Relaxed structures from a DFT study of WF6 adsorbed on β-Si3N4(0001) with 6.0 NH2 and 6.0 NH per nm²

They can include metastable forms and reference structures, such as a clean host or a free molecule. Learned potentials proposed many of the starting structures, and made any amorphous part.

A slab (F6H45N69Si45W), relaxed in r2SCAN+rVV10 with the first 60 atoms held:
166
Lattice="13.1581 0 0 -6.5791 11.3953 0 0 0 30" pbc="T T F"
H 10.907 0.976 5
H 6.859 1.361 5
H 1.971 1.461 5
H 4.328 4.775 5
H 0.28 5.159 5
H 8.55 5.26 5
H -2.251 8.573 5
H 6.859 8.957 5
H 1.971 9.058 5
H 4.546 1.866 5.36
H -0.657 2.727 5.36
H 9.268 3.005 5.359
H -2.033 5.664 5.36
H 5.922 6.525 5.36
H 2.689 6.803 5.359
H 4.546 9.463 5.36
H -0.657 10.323 5.36
H -3.89 10.602 5.359
N 8.772 0 6.197
Si 10.487 0.212 6.197
Si 7.731 1.379 6.197
Si 1.52 2.207 6.197
N -0.203 2.392 6.197
N 4.609 2.426 6.197
N 8.752 2.779 6.197
N 2.193 3.798 6.197
Si 3.908 4.011 6.197
Si 1.152 5.177 6.197
Si 8.099 6.006 6.197
N -1.97 6.225 6.197
N 6.376 6.191 6.197
N 2.173 6.577 6.197
N -4.386 7.597 6.197
Si -2.672 7.809 6.197
Si 7.731 8.975 6.197
Si 1.52 9.804 6.197
N -0.203 9.989 6.197
N 4.609 10.023 6.197
N -4.406 10.375 6.197
N 4.386 0 7.649
N 10.985 1.02 7.649
N 1.97 1.372 7.649
N 6.782 1.406 7.649
Si 5.059 1.591 7.649
Si -1.152 2.42 7.649
Si 9.251 3.586 7.649
N -2.193 3.799 7.649
N 4.406 4.818 7.649
N 0.203 5.205 7.649
N 8.549 5.171 7.649
Si -1.52 5.389 7.649
Si 5.427 6.218 7.649
Si 2.672 7.384 7.649
N 4.386 7.597 7.649
N -2.173 8.617 7.649
N 1.97 8.969 7.649
N 6.782 9.003 7.649
Si 5.059 9.188 7.649
Si -1.152 10.017 7.649
Si -3.908 11.183 7.649
N 8.774 0.001 9.128
Si 10.495 0.201 9.104
Si 7.741 1.392 9.101
Si 1.506 2.21 9.104
N -0.22 2.392 9.097
N 4.617 2.415 9.094
N 8.761 2.795 9.096
N 2.192 3.799 9.128
Si 3.912 4.001 9.102
Si 1.158 5.188 9.104
Si 8.082 6.005 9.104
N -1.957 6.214 9.101
N 6.358 6.189 9.095
N 2.178 6.59 9.095
N -4.384 7.596 9.127
Si -2.667 7.796 9.095
Si 7.734 8.982 9.104
Si 1.51 9.806 9.101
N -0.217 9.988 9.091
N 4.62 10.01 9.096
N -4.396 10.384 9.102
Si -1.161 10.017 10.543
N 4.388 0.006 10.646
N 10.989 1.005 10.557
N 1.958 1.385 10.563
N 6.797 1.416 10.553
Si 5.08 1.593 10.553
Si -1.168 2.411 10.558
Si 9.243 3.609 10.56
N 4.409 4.8 10.556
N 0.218 5.214 10.561
N 8.529 5.181 10.558
Si -1.498 5.389 10.565
Si 5.412 6.208 10.557
Si 2.663 7.397 10.558
N 4.38 7.596 10.648
N -2.172 8.607 10.552
N 1.949 8.971 10.554
N 6.793 8.991 10.556
Si 5.075 9.18 10.558
Si -3.913 11.203 10.556
N -2.194 3.806 10.656
N -0.164 2.412 11.943
N 4.567 2.458 11.935
N 8.746 2.729 11.934
N 6.413 6.214 11.937
N 2.162 6.527 11.94
N -0.153 10.041 11.934
N 4.563 10.051 11.937
N -4.422 10.324 11.933
Si 10.479 0.23 12.023
Si 7.729 1.366 12.017
Si 1.528 2.22 12.022
Si 3.901 4.032 12.025
Si 1.141 5.161 12.033
Si 8.102 5.994 12.035
N -1.994 6.268 11.956
Si -2.716 7.8 11.982
Si 7.707 8.961 12.035
Si 1.551 9.805 12.019
N 8.773 0.001 12.172
N 2.199 3.798 12.177
N 8.762 7.595 12.178
H 9.483 2.714 12.637
H -0.502 3.092 12.625
H 2.897 6.522 12.644
H 6.064 6.863 12.64
H 4.155 9.421 12.627
H -0.436 10.797 12.564
H 4.249 1.816 12.654
H -2.373 5.637 12.662
H -4.209 10.831 12.784
H -1.138 9.006 13.128
H -2.602 9.663 13.306
N 10.9 1.131 13.432
N 6.721 1.276 13.416
N 4.336 4.918 13.436
N 0.151 5.06 13.438
N 8.642 5.16 13.425
N -2.114 8.769 13.376
N 6.733 8.91 13.447
N 2.094 8.977 13.429
N 2.011 1.368 13.465
H 11.867 1.368 13.588
H 6.098 2.044 13.614
H 8.316 4.226 13.608
H 5.308 5.119 13.613
H 1.721 8.053 13.593
H 6.034 9.625 13.576
H -0.465 5.827 13.663
H 1.347 0.706 13.846
H 2.318 1.975 14.213
H 10.442 0.844 14.285
H 7.165 0.939 14.259
H 3.839 4.685 14.283
H 0.644 4.761 14.269
H 8.813 5.69 14.265
H 7.24 8.713 14.299
H 2.017 9.527 14.274
F -2.535 6.684 14.854
F -0.423 7.814 14.973
F -3.824 9.097 15.159
F -1.666 10.189 15.373
W -2.124 8.377 15.555
F -3.188 7.664 16.911
F -1.093 8.643 17.082

A slab (F6H45N69Si45W), relaxed in r2SCAN+rVV10 with the first 60 atoms held:
166
Lattice="13.1581 0 0 -6.5791 11.3953 0 0 0 30" pbc="T T F"
H 10.907 0.976 5
H 6.859 1.361 5
H 1.971 1.461 5
H 4.328 4.775 5
H 0.28 5.159 5
H 8.55 5.26 5
H -2.251 8.573 5
H 6.859 8.957 5
H 1.971 9.058 5
H 4.546 1.866 5.36
H -0.657 2.727 5.36
H 9.268 3.005 5.359
H -2.033 5.664 5.36
H 5.922 6.525 5.36
H 2.689 6.803 5.359
H 4.546 9.463 5.36
H -0.657 10.323 5.36
H -3.89 10.602 5.359
N 8.772 0 6.197
Si 10.487 0.212 6.197
Si 7.731 1.379 6.197
Si 1.52 2.207 6.197
N -0.203 2.392 6.197
N 4.609 2.426 6.197
N 8.752 2.779 6.197
N 2.193 3.798 6.197
Si 3.908 4.011 6.197
Si 1.152 5.177 6.197
Si 8.099 6.006 6.197
N -1.97 6.225 6.197
N 6.376 6.191 6.197
N 2.173 6.577 6.197
N -4.386 7.597 6.197
Si -2.672 7.809 6.197
Si 7.731 8.975 6.197
Si 1.52 9.804 6.197
N -0.203 9.989 6.197
N 4.609 10.023 6.197
N -4.406 10.375 6.197
N 4.386 0 7.649
N 10.985 1.02 7.649
N 1.97 1.372 7.649
N 6.782 1.406 7.649
Si 5.059 1.591 7.649
Si -1.152 2.42 7.649
Si 9.251 3.586 7.649
N -2.193 3.799 7.649
N 4.406 4.818 7.649
N 0.203 5.205 7.649
N 8.549 5.171 7.649
Si -1.52 5.389 7.649
Si 5.427 6.218 7.649
Si 2.672 7.384 7.649
N 4.386 7.597 7.649
N -2.173 8.617 7.649
N 1.97 8.969 7.649
N 6.782 9.003 7.649
Si 5.059 9.188 7.649
Si -1.152 10.017 7.649
Si -3.908 11.183 7.649
N 8.774 0.001 9.126
Si 10.494 0.202 9.104
Si 7.741 1.389 9.103
Si 1.506 2.211 9.093
N -0.219 2.387 9.102
N 4.612 2.414 9.101
N 8.761 2.792 9.097
N 2.191 3.798 9.122
Si 3.911 4.005 9.102
Si 1.159 5.191 9.102
Si 8.085 6.005 9.104
N -1.963 6.208 9.096
N 6.36 6.19 9.096
N 2.181 6.592 9.095
N 8.771 7.596 9.128
Si -2.666 7.794 9.101
Si 7.735 8.982 9.101
Si 1.509 9.806 9.102
N -0.217 9.988 9.094
N 4.618 10.012 9.094
N -4.401 10.387 9.09
N 1.964 1.376 10.548
Si -3.904 11.19 10.542
N 10.987 1.002 10.561
N 6.8 1.407 10.56
Si 5.082 1.585 10.555
Si -1.16 2.399 10.57
Si 9.25 3.603 10.559
N 4.392 4.819 10.55
N 0.218 5.217 10.554
N 8.535 5.176 10.557
Si -1.5 5.385 10.56
Si 5.413 6.211 10.557
Si 2.667 7.402 10.558
N -2.173 8.598 10.553
N 1.952 8.975 10.555
N 6.792 9.019 10.555
Si 5.072 9.189 10.558
Si -1.161 9.997 10.553
N -2.189 11.391 10.648
N -2.186 3.794 10.661
N 4.386 7.602 10.65
N 4.582 2.471 11.929
N 8.745 2.735 11.943
N 6.419 6.211 11.939
N -2.009 6.256 11.938
N 2.165 6.537 11.942
N -0.157 10.004 11.935
N 4.567 10.057 11.94
N -4.392 10.31 11.931
Si 10.472 0.23 12.03
Si 7.734 1.364 12.022
Si 1.544 2.256 11.974
N -0.147 2.388 11.965
Si 3.91 4.041 12.025
Si 1.138 5.175 12.025
Si 8.116 6.005 12.024
Si -2.683 7.82 12.019
Si 7.714 8.952 12.019
Si 1.539 9.799 12.023
N 2.202 3.813 12.141
N 8.77 7.597 12.173
N 2.186 11.389 12.17
H 9.502 2.685 12.626
H -2.407 5.625 12.633
H 2.905 6.509 12.641
H 6.074 6.87 12.636
H 4.179 9.422 12.636
H -3.607 10.189 12.575
H -0.494 3.058 12.654
H -0.549 10.608 12.651
H 4.873 2.025 12.79
H 1.732 0.326 13.195
H 3.111 1.157 13.208
N 10.869 1.142 13.433
N 2.11 1.267 13.375
N 0.146 5.072 13.421
N 8.688 5.19 13.431
N -2.26 8.74 13.418
N 6.728 8.906 13.432
N 2.095 8.984 13.435
N 6.758 1.35 13.461
N 4.328 4.899 13.452
H 8.408 4.234 13.589
H 5.296 5.124 13.623
H -0.516 5.811 13.603
H 1.782 8.043 13.615
H -1.282 8.888 13.618
H 6.083 9.672 13.566
H 11.838 1.299 13.668
H 6.458 2.236 13.846
H 7.133 0.786 14.211
H 10.352 0.88 14.261
H 3.858 4.572 14.286
H 0.598 4.741 14.261
H 8.668 5.732 14.284
H -2.778 8.524 14.258
H 7.25 8.74 14.283
H 2.136 9.535 14.28
F 0.277 1.064 15.014
F 3.815 1.859 15.095
F 1.892 3.304 15.059
F -4.34 11.059 15.331
W 2.018 1.509 15.584
F 0.945 2.194 16.946
F 2.954 1.063 17.129

A slab (F6H45N69Si45W), relaxed in r2SCAN+rVV10 with the first 60 atoms held:
166
Lattice="13.1581 0 0 -6.5791 11.3953 0 0 0 30" pbc="T T F"
H 10.907 0.976 5
H 6.859 1.361 5
H 1.971 1.461 5
H 4.328 4.775 5
H 0.28 5.159 5
H 8.55 5.26 5
H -2.251 8.573 5
H 6.859 8.957 5
H 1.971 9.058 5
H 4.546 1.866 5.36
H -0.657 2.727 5.36
H 9.268 3.005 5.359
H -2.033 5.664 5.36
H 5.922 6.525 5.36
H 2.689 6.803 5.359
H 4.546 9.463 5.36
H -0.657 10.323 5.36
H -3.89 10.602 5.359
N 8.772 0 6.197
Si 10.487 0.212 6.197
Si 7.731 1.379 6.197
Si 1.52 2.207 6.197
N -0.203 2.392 6.197
N 4.609 2.426 6.197
N 8.752 2.779 6.197
N 2.193 3.798 6.197
Si 3.908 4.011 6.197
Si 1.152 5.177 6.197
Si 8.099 6.006 6.197
N -1.97 6.225 6.197
N 6.376 6.191 6.197
N 2.173 6.577 6.197
N -4.386 7.597 6.197
Si -2.672 7.809 6.197
Si 7.731 8.975 6.197
Si 1.52 9.804 6.197
N -0.203 9.989 6.197
N 4.609 10.023 6.197
N -4.406 10.375 6.197
N 4.386 0 7.649
N 10.985 1.02 7.649
N 1.97 1.372 7.649
N 6.782 1.406 7.649
Si 5.059 1.591 7.649
Si -1.152 2.42 7.649
Si 9.251 3.586 7.649
N -2.193 3.799 7.649
N 4.406 4.818 7.649
N 0.203 5.205 7.649
N 8.549 5.171 7.649
Si -1.52 5.389 7.649
Si 5.427 6.218 7.649
Si 2.672 7.384 7.649
N 4.386 7.597 7.649
N -2.173 8.617 7.649
N 1.97 8.969 7.649
N 6.782 9.003 7.649
Si 5.059 9.188 7.649
Si -1.152 10.017 7.649
Si -3.908 11.183 7.649
N 8.774 0 9.127
Si 10.495 0.201 9.104
Si 7.742 1.392 9.1
Si 1.506 2.209 9.104
N -0.22 2.393 9.097
N 4.616 2.415 9.093
N 8.762 2.794 9.095
N 2.192 3.799 9.128
Si 3.912 4.001 9.102
Si 1.157 5.188 9.104
Si 8.082 6.006 9.103
N -1.957 6.214 9.102
N 6.358 6.19 9.094
N 2.178 6.59 9.094
N -4.384 7.596 9.126
Si -2.666 7.796 9.096
Si 7.734 8.981 9.104
Si 1.511 9.805 9.101
N -0.217 9.988 9.09
N 4.619 10.01 9.096
N -4.396 10.384 9.101
Si -1.16 10.016 10.542
N 4.389 0.006 10.643
N 10.99 1.005 10.556
N 1.959 1.384 10.563
N 6.798 1.415 10.552
Si 5.081 1.593 10.551
Si -1.168 2.412 10.558
Si 9.244 3.609 10.558
N 4.409 4.8 10.555
N 0.218 5.215 10.562
N 8.529 5.181 10.555
Si -1.498 5.39 10.569
Si 5.411 6.209 10.556
Si 2.662 7.397 10.558
N 4.379 7.596 10.647
N -2.171 8.606 10.555
N 1.949 8.971 10.553
N 6.792 8.99 10.555
Si 5.074 9.18 10.558
Si -3.911 11.202 10.556
N -2.194 3.807 10.657
N -0.164 2.413 11.943
N 4.569 2.459 11.933
N 8.746 2.728 11.931
N 6.412 6.215 11.936
N 2.162 6.526 11.94
N -0.151 10.044 11.932
N 4.566 10.052 11.937
N -4.419 10.324 11.933
Si 10.479 0.23 12.023
Si 7.73 1.365 12.016
Si 1.528 2.22 12.02
Si 3.901 4.032 12.024
Si 1.143 5.159 12.033
Si 8.101 5.993 12.031
N -1.995 6.266 11.965
Si -2.717 7.8 11.987
Si 7.707 8.961 12.033
Si 1.553 9.804 12.018
N 8.774 0 12.17
N 2.2 3.796 12.174
N 8.761 7.594 12.172
H 9.482 2.714 12.635
H -0.499 3.095 12.624
H 2.895 6.525 12.646
H 6.063 6.863 12.64
H 4.158 9.422 12.628
H -0.432 10.801 12.562
H 4.267 1.819 12.659
H -2.385 5.632 12.662
H -4.234 10.851 12.78
H -1.158 9.048 13.1
H -2.647 9.648 13.311
N 10.898 1.131 13.431
N 6.723 1.278 13.415
N 4.336 4.916 13.436
N 0.152 5.051 13.438
N 8.64 5.151 13.416
N -2.118 8.776 13.375
N 2.101 8.978 13.427
N 2.002 1.364 13.466
N 6.743 8.913 13.451
H 11.862 1.377 13.59
H 6.113 2.053 13.624
H 8.311 4.216 13.589
H 5.308 5.119 13.614
H 1.719 8.057 13.591
H 6.046 9.629 13.588
H -0.449 5.829 13.666
H 1.318 0.724 13.851
H 2.319 1.971 14.21
H 7.155 0.915 14.253
H 10.435 0.85 14.284
H 3.837 4.686 14.283
H 0.647 4.75 14.267
H 8.802 5.68 14.258
H 7.257 8.712 14.298
H 2.008 9.531 14.269
F -0.37 7.78 14.858
F -2.831 6.821 14.963
F -3.755 9.047 15.228
F -1.138 10.041 15.291
W -2.012 8.401 15.553
F -1.451 7.202 16.866
F -2.42 9.284 17.143

A slab (F6H45N69Si45W), relaxed in r2SCAN+rVV10 with the first 60 atoms held:
166
Lattice="13.1581 0 0 -6.5791 11.3953 0 0 0 30" pbc="T T F"
H 10.907 0.976 5
H 6.859 1.361 5
H 1.971 1.461 5
H 4.328 4.775 5
H 0.28 5.159 5
H 8.55 5.26 5
H -2.251 8.573 5
H 6.859 8.957 5
H 1.971 9.058 5
H 4.546 1.866 5.36
H -0.657 2.727 5.36
H 9.268 3.005 5.359
H -2.033 5.664 5.36
H 5.922 6.525 5.36
H 2.689 6.803 5.359
H 4.546 9.463 5.36
H -0.657 10.323 5.36
H -3.89 10.602 5.359
N 8.772 0 6.197
Si 10.487 0.212 6.197
Si 7.731 1.379 6.197
Si 1.52 2.207 6.197
N -0.203 2.392 6.197
N 4.609 2.426 6.197
N 8.752 2.779 6.197
N 2.193 3.798 6.197
Si 3.908 4.011 6.197
Si 1.152 5.177 6.197
Si 8.099 6.006 6.197
N -1.97 6.225 6.197
N 6.376 6.191 6.197
N 2.173 6.577 6.197
N -4.386 7.597 6.197
Si -2.672 7.809 6.197
Si 7.731 8.975 6.197
Si 1.52 9.804 6.197
N -0.203 9.989 6.197
N 4.609 10.023 6.197
N -4.406 10.375 6.197
N 4.386 0 7.649
N 10.985 1.02 7.649
N 1.97 1.372 7.649
N 6.782 1.406 7.649
Si 5.059 1.591 7.649
Si -1.152 2.42 7.649
Si 9.251 3.586 7.649
N -2.193 3.799 7.649
N 4.406 4.818 7.649
N 0.203 5.205 7.649
N 8.549 5.171 7.649
Si -1.52 5.389 7.649
Si 5.427 6.218 7.649
Si 2.672 7.384 7.649
N 4.386 7.597 7.649
N -2.173 8.617 7.649
N 1.97 8.969 7.649
N 6.782 9.003 7.649
Si 5.059 9.188 7.649
Si -1.152 10.017 7.649
Si -3.908 11.183 7.649
N 8.772 0 9.128
Si 10.492 0.2 9.104
Si 7.738 1.39 9.104
Si 1.506 2.208 9.104
N -0.218 2.391 9.093
N 4.618 2.412 9.095
N 8.76 2.792 9.093
N 2.193 3.798 9.128
Si 3.914 3.998 9.105
Si 1.16 5.188 9.104
Si 8.085 6.007 9.104
N -1.961 6.212 9.093
N 6.359 6.189 9.095
N 2.181 6.591 9.094
N -4.386 7.597 9.127
Si -2.666 7.798 9.104
Si 7.738 8.987 9.104
Si 1.506 9.805 9.104
N -0.22 9.989 9.095
N 4.617 10.01 9.094
N -4.399 10.39 9.095
N 4.386 0 10.647
N 10.99 1.002 10.555
N 1.951 1.376 10.557
N 6.796 1.422 10.557
Si 5.077 1.587 10.56
Si -1.165 2.408 10.555
Si 9.248 3.604 10.555
N -2.192 3.799 10.64
N 4.411 4.799 10.558
N 0.217 5.219 10.556
N 8.531 5.175 10.555
Si -1.502 5.385 10.556
Si 5.415 6.205 10.559
Si 2.666 7.401 10.559
N 4.385 7.596 10.646
N -2.168 8.599 10.556
N 1.95 8.974 10.557
N 6.795 9.016 10.556
Si 5.076 9.183 10.557
Si -1.164 10.004 10.559
Si -3.913 11.198 10.56
N -0.16 2.422 11.934
N 4.561 2.45 11.94
N 8.759 2.727 11.933
N -2.018 6.248 11.935
N 6.421 6.217 11.939
N 2.173 6.524 11.938
N -0.159 10.016 11.94
N 4.561 10.049 11.936
N -4.406 10.32 11.94
Si 10.477 0.227 12.021
Si 7.728 1.367 12.022
Si 1.534 2.209 12.021
Si 3.897 4.024 12.024
Si 1.143 5.161 12.022
Si 8.116 6.006 12.022
Si -2.682 7.821 12.02
Si 7.722 8.958 12.023
Si 1.536 9.807 12.023
N 8.773 0.001 12.179
N 2.192 3.798 12.179
N -4.386 7.595 12.176
H 4.153 1.817 12.628
H 9.509 2.691 12.622
H -0.503 3.092 12.621
H -2.428 5.616 12.621
H 2.926 6.483 12.624
H 6.084 6.892 12.625
H 4.15 9.417 12.622
H -3.661 10.289 12.635
H -0.503 10.687 12.627
N 10.917 1.128 13.427
N 6.74 1.304 13.427
N 2.08 1.378 13.43
N 4.333 4.925 13.43
N 0.143 5.089 13.428
N 8.679 5.176 13.428
N -2.241 8.708 13.434
N 6.716 8.881 13.425
N 2.098 8.977 13.428
H 1.749 0.434 13.572
H 11.896 1.327 13.573
H 6.053 2.027 13.581
H 8.361 4.229 13.573
H 5.311 5.131 13.573
H -0.521 5.835 13.574
H 1.783 8.028 13.573
H -1.259 8.903 13.574
H 6.055 9.635 13.55
H 10.471 0.823 14.281
H 7.197 1.026 14.282
H 2.023 1.918 14.283
H 3.892 4.614 14.284
H 0.629 4.853 14.281
H 8.629 5.716 14.28
H -2.663 8.357 14.283
H 7.23 8.713 14.279
H 2.058 9.514 14.283
F 4.539 0.053 14.989
F -4.348 10.312 15.495
F 2.797 1.27 16.502
F -2.157 9.336 16.524
W -2.959 11.005 16.511
F 4.998 0.287 17.539
F -3.882 10.567 18.046

A slab (F6H45N69Si45W), relaxed in r2SCAN+rVV10 with the first 60 atoms held:
166
Lattice="13.1581 0 0 -6.5791 11.3953 0 0 0 30" pbc="T T F"
H 10.907 0.976 5
H 6.859 1.361 5
H 1.971 1.461 5
H 4.328 4.775 5
H 0.28 5.159 5
H 8.55 5.26 5
H -2.251 8.573 5
H 6.859 8.957 5
H 1.971 9.058 5
H 4.546 1.866 5.36
H -0.657 2.727 5.36
H 9.268 3.005 5.359
H -2.033 5.664 5.36
H 5.922 6.525 5.36
H 2.689 6.803 5.359
H 4.546 9.463 5.36
H -0.657 10.323 5.36
H -3.89 10.602 5.359
N 8.772 0 6.197
Si 10.487 0.212 6.197
Si 7.731 1.379 6.197
Si 1.52 2.207 6.197
N -0.203 2.392 6.197
N 4.609 2.426 6.197
N 8.752 2.779 6.197
N 2.193 3.798 6.197
Si 3.908 4.011 6.197
Si 1.152 5.177 6.197
Si 8.099 6.006 6.197
N -1.97 6.225 6.197
N 6.376 6.191 6.197
N 2.173 6.577 6.197
N -4.386 7.597 6.197
Si -2.672 7.809 6.197
Si 7.731 8.975 6.197
Si 1.52 9.804 6.197
N -0.203 9.989 6.197
N 4.609 10.023 6.197
N -4.406 10.375 6.197
N 4.386 0 7.649
N 10.985 1.02 7.649
N 1.97 1.372 7.649
N 6.782 1.406 7.649
Si 5.059 1.591 7.649
Si -1.152 2.42 7.649
Si 9.251 3.586 7.649
N -2.193 3.799 7.649
N 4.406 4.818 7.649
N 0.203 5.205 7.649
N 8.549 5.171 7.649
Si -1.52 5.389 7.649
Si 5.427 6.218 7.649
Si 2.672 7.384 7.649
N 4.386 7.597 7.649
N -2.173 8.617 7.649
N 1.97 8.969 7.649
N 6.782 9.003 7.649
Si 5.059 9.188 7.649
Si -1.152 10.017 7.649
Si -3.908 11.183 7.649
N 8.771 -0.001 9.13
Si 10.493 0.198 9.103
Si 7.739 1.39 9.104
Si 1.5 2.204 9.103
N -0.222 2.389 9.097
N 4.618 2.415 9.099
N 8.76 2.791 9.095
N 2.187 3.796 9.124
Si 3.903 3.995 9.082
Si 1.155 5.188 9.102
Si 8.093 6.009 9.101
N -1.958 6.213 9.095
N 6.362 6.187 9.097
N 2.18 6.589 9.098
N -4.385 7.599 9.121
Si -2.665 7.798 9.102
Si 7.737 8.987 9.106
Si 1.503 9.805 9.103
N -0.222 9.991 9.098
N 4.617 10.007 9.097
N -4.4 10.392 9.095
N 4.383 4.814 10.531
N 8.55 5.182 10.547
N 10.985 1.001 10.557
N 1.955 1.383 10.557
N 6.796 1.419 10.56
Si 5.082 1.587 10.561
Si -1.168 2.406 10.559
Si 9.246 3.603 10.556
N 0.216 5.211 10.558
Si -1.507 5.387 10.559
Si 5.418 6.21 10.552
Si 2.666 7.402 10.556
N -2.174 8.602 10.555
N 1.952 8.975 10.558
N 6.796 9.004 10.559
Si 5.082 9.183 10.56
Si -1.169 10.005 10.561
Si -3.917 11.2 10.558
N 4.384 0.007 10.659
N -2.193 3.798 10.651
N 4.384 7.595 10.656
N -0.164 2.406 11.942
N 8.744 2.731 11.937
Si 3.847 3.993 11.924
N 6.424 6.155 11.924
N -2.009 6.259 11.941
N 2.166 6.516 11.934
N -0.162 10.007 11.942
N 4.556 10.049 11.937
N -4.426 10.328 11.929
Si 10.473 0.229 12.023
Si 7.722 1.366 12.029
Si 1.525 2.187 12.034
N 4.58 2.473 11.954
Si 1.128 5.159 12.029
Si 8.12 5.995 12.019
Si -2.691 7.828 12.022
Si 7.724 8.956 12.04
Si 1.531 9.807 12.02
N 8.769 -0.001 12.186
N 2.183 3.792 12.177
N 8.764 7.585 12.159
H 4.16 1.844 12.64
H 9.479 2.725 12.642
H -0.511 3.062 12.64
H -2.419 5.627 12.628
H 4.159 9.415 12.629
H -3.705 10.332 12.647
H -0.511 10.668 12.635
H 2.783 6.67 12.721
H 5.951 6.437 12.771
F 4.367 4.883 13.225
N 10.911 1.122 13.434
N 6.726 1.291 13.438
N 2.099 1.379 13.432
N 0.147 5.082 13.44
N 8.674 5.185 13.438
N -2.274 8.727 13.43
N 2.078 8.972 13.441
N 6.868 9.053 13.527
H 6.107 9.719 13.543
H 1.776 0.449 13.649
H 11.89 1.307 13.596
H 6.097 2.057 13.625
H 8.291 4.271 13.63
H -0.53 5.818 13.58
H -1.306 8.918 13.632
H 1.641 8.087 13.658
H 6.572 8.196 13.969
H 10.446 0.83 14.281
H 7.219 1.023 14.278
H 2.256 1.943 14.253
H 0.656 4.876 14.288
H 8.651 5.762 14.268
H -2.81 8.518 14.259
H 2.095 9.56 14.263
F 5.124 6.568 14.733
F 3.771 3.354 15.035
F 6.117 4.266 15.225
F 2.779 5.705 15.227
W 4.468 5.022 15.59
H 5.396 7.091 16.872
N 4.987 6.184 17.043
F 4.043 4.12 17.181
H 4.883 5.934 18.013
